Relaxed surfaces of K3SiF7 (P4/mbm)

Miller indices refer to the conventional cell with roughly a = 7.7 Å, c = 5.5 Å. A slab's termination, or an adsorbate's site, needn't be the most stable one. Unless it was free, the lattice is the bulk crystal's, which may come from another functional.

A (100) slab (28 F, 12 K and 4 Si atoms), relaxed in r2SCAN with the first 18 atoms held:
44
Lattice="5.5222 0 0 0 7.6227 0 0 0 29.9202" pbc="T T F"
F 1.21 2.972 12.215
F 4.312 2.972 12.215
K 0 0 13.054
F 2.761 0 13.054
Si 0 3.811 13.054
F 1.21 4.651 13.894
F 4.312 4.651 13.894
F 0 2.617 14.249
K 2.761 2.348 14.517
K 2.761 6.16 15.403
F 0 6.428 15.671
F 1.21 0.839 16.027
F 4.312 0.839 16.027
Si 0 0 16.866
K 0 3.811 16.866
F 2.761 3.811 16.866
F 1.21 6.783 17.705
F 4.312 6.783 17.705
K 2.761 6.082 7.959
F 0 6.186 8.092
F 1.206 0.663 8.225
F 4.317 0.663 8.225
Si 0 7.559 9.13
F 2.761 3.976 9.423
K 0 3.808 9.485
F 1.204 6.803 10.074
F 4.319 6.803 10.074
F 0 1.238 10.229
K 2.761 1.519 10.539
K 2.761 5.348 11.661
F 0 5.018 11.872
F 0 1.206 18.048
K 2.761 1.536 18.259
K 2.761 5.33 19.381
F 0 5.05 19.691
F 1.204 2.991 19.846
F 4.319 2.991 19.846
K 0 7.62 20.435
F 2.761 0.165 20.497
Si 0 3.747 20.79
F 1.206 4.475 21.695
F 4.317 4.475 21.695
F 0 2.375 21.828
K 2.761 2.271 21.962

A (101) slab (42 F, 18 K and 6 Si atoms), relaxed in r2SCAN with the first 32 atoms held:
66
Lattice="7.6227 0 0 0 9.4128 0 0 0 30.4482" pbc="T T F"
F 6.428 2.426 12.189
F 4.651 0.276 12.252
K 5.274 6.915 12.346
K 1.463 6.198 12.866
F 2.617 1.274 13.023
F 0.839 3.423 12.96
F 2.972 8.33 13.237
K 0 0.307 13.724
Si 3.811 0.307 13.724
F 3.811 5.013 13.724
F 4.651 1.696 14.212
F 5.006 8.752 14.425
F 6.783 6.603 14.488
K 6.16 3.828 14.582
K 2.348 3.111 15.102
F 2.972 0.337 15.196
F 1.195 7.6 15.259
F 0.839 5.243 15.473
F 0 1.926 15.96
Si 0 6.633 15.96
K 3.811 6.633 15.96
F 6.783 8.022 16.448
F 4.651 3.516 16.724
F 6.428 5.665 16.661
K 5.274 0.742 16.818
K 1.463 0.025 17.338
F 0.839 6.663 17.432
F 2.617 4.514 17.495
F 2.972 2.157 17.709
K 0 3.546 18.196
Si 3.811 3.546 18.196
F 3.811 8.253 18.196
F 4.486 6.818 7.71
F 2.341 7.448 8.726
F 3.116 5.168 8.868
K 0.141 5.909 9.124
Si 3.786 6.665 9.179
F 4.428 8.198 9.677
F 5.187 5.927 9.839
F 6.8 3.319 10.008
K 6.269 0.5 10.21
F 1.257 4.275 10.795
F 3.111 6.564 10.808
K 2.241 9.154 10.767
F 0.82 1.916 11.032
K 3.931 3.906 11.292
Si 0.027 3.35 11.47
F 7.607 8.135 11.511
F 6.812 4.775 11.916
F 4.641 4.958 18.7
F 5.018 2.604 18.896
F 6.779 0.372 18.962
K 6.198 7.084 19.035
K 2.234 6.308 19.531
F 1.182 1.335 19.744
F 2.962 3.597 19.657
F 0.813 8.384 19.936
F 0.052 4.99 20.315
Si 7.596 0.36 20.474
K 3.902 0.712 20.512
F 6.776 1.773 20.934
F 6.351 8.815 21.088
K 5.455 3.941 21.252
K 1.405 3.073 21.795
F 0.837 0.365 21.894
F 3.731 2.552 22.223

A (101) slab (70 F, 30 K and 10 Si atoms), relaxed in r2SCAN with the first 32 atoms held:
110
Lattice="7.6227 0 0 0 9.4128 0 0 0 39.3923" pbc="T T F"
F 4.651 3.516 16.724
F 6.428 5.665 16.661
K 5.274 0.742 16.818
K 1.463 0.025 17.338
F 0.839 6.663 17.432
F 2.617 4.514 17.495
F 2.972 2.157 17.709
K 0 3.546 18.196
Si 3.811 3.546 18.196
F 3.811 8.253 18.196
F 4.651 4.936 18.684
F 5.006 2.579 18.897
F 6.783 0.43 18.96
K 6.16 7.068 19.055
K 2.348 6.351 19.574
F 1.195 1.427 19.731
F 2.972 3.576 19.668
F 0.839 8.483 19.945
Si 0 0.46 20.432
K 3.811 0.46 20.432
F 0 5.166 20.432
F 6.783 1.849 20.92
F 6.428 8.905 21.133
F 4.651 6.756 21.196
K 5.274 3.981 21.291
K 1.463 3.264 21.81
F 0.839 0.49 21.904
F 2.617 7.753 21.967
F 2.972 5.397 22.181
F 3.811 2.08 22.668
K 0 6.786 22.668
Si 3.811 6.786 22.668
F 4.457 6.611 7.692
F 2.348 7.332 8.701
F 3.082 5.052 8.971
Si 3.787 6.556 9.177
K 0.227 5.845 9.342
F 4.446 8.104 9.583
F 5.187 5.835 9.855
F 7.001 3.34 9.957
K 6.263 0.36 10.146
K 2.251 9.131 10.617
F 3.131 6.552 10.823
F 0.699 1.72 11.124
F 1.365 4.059 11.107
K 3.974 3.849 11.31
F 0.025 7.946 11.333
Si 7.599 3.205 11.519
F 6.187 2.385 11.974
F 6.857 4.683 11.968
F 4.751 0.026 12.279
K 5.355 6.869 12.32
F 3.069 1.611 12.877
K 1.501 6.22 12.862
F 0.548 3.05 13.114
F 2.64 8.675 13.113
Si 3.83 0.336 13.674
F 3.819 5.041 13.735
K 0.045 0.368 13.802
F 5.011 1.397 14.27
F 6.806 6.611 14.478
F 4.62 8.476 14.459
K 6.111 3.802 14.585
F 2.896 0.615 15.069
K 2.336 3.168 15.057
F 1.219 7.598 15.27
F 0.839 5.243 15.47
F 0.002 1.93 16.036
K 3.809 6.539 16.048
Si 0.006 6.634 15.957
F 6.789 8.028 16.427
F 4.645 8.176 23.161
F 5.01 5.821 23.367
K 6.168 0.874 23.534
F 6.69 3.593 23.473
K 2.355 0.183 24.03
F 1.072 4.733 24.132
F 2.975 6.806 24.145
F 0.894 2.361 24.358
K 3.842 3.702 24.893
Si 7.609 3.686 24.892
F 7.62 8.359 24.889
F 6.695 5.011 25.428
F 4.685 0.615 25.705
F 6.533 2.64 25.665
K 5.263 7.196 25.803
F 0.905 3.792 26.312
K 1.482 6.482 26.32
F 2.64 1.631 26.374
F 2.952 8.678 26.618
K 0.05 0.418 27.136
Si 3.785 0.651 27.136
F 3.819 5.244 27.245
F 4.607 2.042 27.685
F 6.815 6.855 27.901
F 4.952 9.091 27.876
K 6.223 4.096 27.993
K 2.217 3.361 28.455
F 2.872 0.698 28.555
F 1.222 7.773 28.718
F 0.802 5.424 28.915
F 0.041 2.012 29.212
Si 7.601 6.824 29.434
K 3.906 7.153 29.484
F 6.796 8.256 29.861
F 6.331 5.891 30.024
K 5.457 1.01 30.177
K 1.4 0.149 30.73
F 0.812 6.831 30.869
F 3.725 9.036 31.139

A (111) slab (42 F, 18 K and 6 Si atoms), relaxed in r2SCAN with the first 26 atoms held:
66
Lattice="9.4128 0 0 3.2398 8.8377 0 0 0 27.1317" pbc="T T F"
K 8.824 0.353 11.637
K 2.933 2.049 11.637
K 6.455 3.745 11.637
K 9.26 6.468 11.637
F 6.05 0.938 11.871
F 1.966 4.66 12.357
F 4.323 4.859 12.721
F 2.963 6.805 12.721
K 5.738 7.295 13.118
F 1.313 0.917 13.566
Si 6.02 0.917 13.566
F 7.409 1.888 13.57
F 5.052 2.302 13.566
Si 2.933 5.336 13.566
F 7.64 5.336 13.566
F 10.227 8.37 13.566
F 7.87 8.785 13.562
K 9.541 3.377 14.014
F 2.903 3.867 14.411
F 10.957 5.813 14.411
F 3.901 6.012 14.775
F 5.99 0.896 15.26
K 3.215 1.482 15.494
K 6.02 4.205 15.494
K 8.824 6.927 15.494
K 12.346 8.624 15.494
F 9.397 3.276 7.981
K 2.651 2.562 8.05
K 9.644 6.026 8.05
F 5.194 6.915 8.48
F 3.003 0.244 8.784
F 7.589 7.155 8.784
K 5.772 0.744 9.368
F 7.902 2.232 9.608
Si 6.183 7.606 9.628
F 0.855 1.841 9.716
Si 9.281 3.195 9.684
F 10.705 4.19 9.714
F 8.349 4.588 9.716
F 4.385 3.056 9.768
F 10.705 7.484 9.768
K 3.473 5.713 10.198
F 6.193 6.164 10.532
F 4.833 8.112 10.532
F 7.182 8.304 10.832
F 9.223 3.155 11.382
F 6.061 7.521 15.7
F 8.238 2.467 16.366
F 1.188 2.679 16.719
F 9.25 4.613 16.719
K 2.596 5.101 16.997
F 1.804 0.028 17.338
F 6.974 6.103 17.338
F 4.321 2.874 17.385
F 4.636 6.525 17.418
Si 5.999 7.478 17.409
F 10.512 7.487 17.385
F 7.429 8.477 17.413
Si 9.212 3.147 17.59
K 6.399 1.182 17.79
F 9.228 1.706 18.434
F 7.864 3.658 18.434
F 10.254 3.875 18.766
K 2.577 1.785 18.919
K 8.89 6.224 18.919
F 6.084 7.537 19.088

A (110) slab (28 F, 12 K and 4 Si atoms), relaxed in r2SCAN with the first 12 atoms held:
44
Lattice="5.5222 0 0 0 10.7801 0 0 0 26.3401" pbc="T T F"
F 1.21 8.085 11.662
F 4.312 8.085 11.662
F 0 2.695 12.165
K 2.761 2.695 12.544
K 0 0 13.17
F 2.761 0 13.17
K 0 5.39 13.17
F 2.761 5.39 13.17
K 2.761 8.085 13.796
F 0 8.085 14.176
F 1.21 2.695 14.678
F 4.312 2.695 14.678
F 2.761 0.238 7.987
K 0 10.568 8.077
K 2.761 2.6 8.53
F 0 2.602 8.753
F 1.197 8.129 9.282
F 4.325 8.129 9.282
F 1.214 3.852 10.432
F 4.308 3.852 10.432
F 1.208 1.488 10.493
F 4.314 1.488 10.493
Si 0 2.674 10.465
F 0 6.4 10.491
Si 0 8.079 10.464
F 0 9.784 10.542
K 2.761 10.097 10.465
K 2.761 6.089 10.568
K 2.761 0.699 15.773
F 0 1.01 15.849
F 0 4.394 15.798
F 1.208 6.878 15.848
F 4.314 6.878 15.848
Si 0 2.689 15.876
K 2.761 4.707 15.875
Si 0 8.064 15.875
F 1.214 9.242 15.909
F 4.308 9.242 15.909
F 1.197 2.739 17.058
F 4.325 2.739 17.058
F 0 7.992 17.587
K 2.761 7.99 17.811
K 0 5.178 18.263
F 2.761 5.628 18.353

A (201) slab (56 F, 24 K and 8 Si atoms), relaxed in r2SCAN with the first 34 atoms held:
88
Lattice="7.6227 0 0 0 13.4196 0 0 0 28.1071" pbc="T T F"
K 6.16 3.821 12.121
K 5.274 10.531 12.121
K 0 0.215 12.485
Si 3.811 0.215 12.485
F 4.651 1.687 12.482
F 0.839 5.452 12.489
Si 0 6.925 12.485
K 3.811 6.925 12.485
F 6.783 8.397 12.482
F 2.972 12.162 12.489
K 2.348 3.318 12.849
K 1.463 10.028 12.849
F 6.428 6.246 13.468
F 5.006 12.956 13.468
F 2.972 0.734 13.863
F 0.839 7.444 13.863
F 0 2.487 14.054
F 3.811 9.197 14.054
F 4.651 4.241 14.244
F 6.783 10.951 14.244
F 2.617 5.438 14.639
F 1.195 12.148 14.639
K 5.274 1.656 15.258
K 6.16 8.366 15.258
F 2.972 3.287 15.625
K 0 4.76 15.622
Si 3.811 4.76 15.622
F 4.651 6.232 15.618
F 0.839 9.997 15.625
Si 0 11.47 15.622
K 3.811 11.47 15.622
F 6.783 12.942 15.618
K 1.463 1.154 15.986
K 2.348 7.863 15.986
F 6.809 2.046 7.921
F 4.724 8.418 8.026
F 3.862 0.099 8.238
F 2.63 9.698 8.35
F 1.311 3.136 8.46
K 6.089 12.864 8.845
K 5.12 5.936 9.067
Si -0.001 2.473 9.29
F 6.858 4.033 9.292
Si 3.817 9.017 9.304
F 4.748 10.438 9.327
F 0.746 0.963 9.399
K 3.7 2.193 9.387
F 2.943 7.537 9.359
K 7.59 9.172 9.63
K 2.377 12.187 9.608
K 1.529 5.378 9.855
F 6.339 1.889 10.255
F 4.962 8.307 10.384
F 2.977 9.576 10.691
F 0.774 2.96 10.763
F 3.794 4.703 10.899
F 0.003 11.335 10.892
F 6.8 6.415 11.086
F 4.665 13.117 11.124
F 2.608 0.893 11.515
F 1.197 7.602 11.504
F 5.008 4.083 16.603
F 6.419 10.792 16.592
F 2.989 5.27 17.021
F 0.854 11.987 16.983
F 3.814 0.35 17.215
F 7.605 6.982 17.209
F 4.586 8.725 17.344
F 6.789 2.108 17.416
F 1.151 3.378 17.723
F 2.528 9.796 17.852
K 5.34 6.306 18.252
K 3.778 2.513 18.477
K 6.188 12.917 18.499
F 6.754 4.147 18.748
K 7.512 9.492 18.72
F 4.558 10.722 18.708
F 0.937 1.246 18.78
Si 0.006 2.668 18.803
F 3.047 7.652 18.815
Si 3.811 9.212 18.817
K 1.309 5.748 19.04
K 2.278 12.24 19.262
F 5.122 8.549 19.648
F 6.442 1.986 19.757
F 0.051 11.586 19.869
F 0.912 3.267 20.081
F 2.998 9.639 20.186
